Relaxed structures: CdInPS

A uniaxial stress strained CdInPS along [0001]. Positive strain is tensile. Indices refer to the conventional cell of the ordered crystal (R3m). The atoms and the rest of the lattice relaxed, so that the only stress is the imposed one.

CdInPS (R3m), -2.4% uniaxial strain along [0001], relaxed in r2SCAN (VASP):
{"group": "R3m", "cell": {"a": 4.191, "c": 19.978}, "sites": [["Cd", "3a", 0, 0, 0.0011], ["In", "3a", 0, 0, 0.5046], ["P", "3a", 0, 0, 0.8749], ["S", "3a", 0, 0, 0.3785]]}

CdInPS (R3m), -2.4% uniaxial strain along [0001], relaxed in PBEsol (Quantum ESPRESSO):
{"group": "R3m", "cell": {"a": 4.162, "c": 19.802}, "sites": [["Cd", "3a", 0, 0, 0.9985], ["In", "3a", 0, 0, 0.4956], ["P", "3a", 0, 0, 0.1248], ["S", "3a", 0, 0, 0.6221]]}

CdInPS (R3m), -1.2% uniaxial strain along [0001], relaxed in r2SCAN (VASP):
{"group": "R3m", "cell": {"a": 4.177, "c": 20.224}, "sites": [["Cd", "3a", 0, 0, 0.9995], ["In", "3a", 0, 0, 0.4959], ["P", "3a", 0, 0, 0.1247], ["S", "3a", 0, 0, 0.6209]]}

CdInPS (R3m), -1.2% uniaxial strain along [0001], relaxed in PBEsol (Quantum ESPRESSO):
{"group": "R3m", "cell": {"a": 4.148, "c": 20.045}, "sites": [["Cd", "3a", 0, 0, 0.9991], ["In", "3a", 0, 0, 0.4961], ["P", "3a", 0, 0, 0.1243], ["S", "3a", 0, 0, 0.6215]]}

CdInPS (R3m), +1.2% uniaxial strain along [0001], relaxed in r2SCAN (VASP):
{"group": "R3m", "cell": {"a": 4.151, "c": 20.715}, "sites": [["Cd", "3a", 0, 0, 0.0006], ["In", "3a", 0, 0, 0.4968], ["P", "3a", 0, 0, 0.1238], ["S", "3a", 0, 0, 0.6198]]}

CdInPS (R3m), +1.2% uniaxial strain along [0001], relaxed in PBEsol (Quantum ESPRESSO):
{"group": "R3m", "cell": {"a": 4.121, "c": 20.532}, "sites": [["Cd", "3a", 0, 0, 0.0003], ["In", "3a", 0, 0, 0.497], ["P", "3a", 0, 0, 0.1234], ["S", "3a", 0, 0, 0.6204]]}

CdInPS (R3m), +2.4% uniaxial strain along [0001], relaxed in r2SCAN (VASP):
{"group": "R3m", "cell": {"a": 4.139, "c": 20.961}, "sites": [["Cd", "3a", 0, 0, 0.0011], ["In", "3a", 0, 0, 0.4972], ["P", "3a", 0, 0, 0.1235], ["S", "3a", 0, 0, 0.6193]]}

CdInPS (R3m), +2.4% uniaxial strain along [0001], relaxed in PBEsol (Quantum ESPRESSO):
{"group": "R3m", "cell": {"a": 4.109, "c": 20.775}, "sites": [["Cd", "3a", 0, 0, 0.9992], ["In", "3a", 0, 0, 0.5027], ["P", "3a", 0, 0, 0.877], ["S", "3a", 0, 0, 0.3801]]}

CdInPS (R3m), +2.4% uniaxial strain along [0001], other dimensions held, relaxed in r2SCAN (VASP):
{"group": "R3m", "cell": {"a": 4.164, "c": 20.961}, "sites": [["Cd", "3a", 0, 0, 0.9991], ["In", "3a", 0, 0, 0.503], ["P", "3a", 0, 0, 0.8763], ["S", "3a", 0, 0, 0.3805]]}

CdInPS (R3m), +2.4% uniaxial strain along [0001], other dimensions held, relaxed in PBEsol (Quantum ESPRESSO):
{"group": "R3m", "cell": {"a": 4.135, "c": 20.775}, "sites": [["Cd", "3a", 0, 0, 0.0006], ["In", "3a", 0, 0, 0.4972], ["P", "3a", 0, 0, 0.1232], ["S", "3a", 0, 0, 0.62]]}
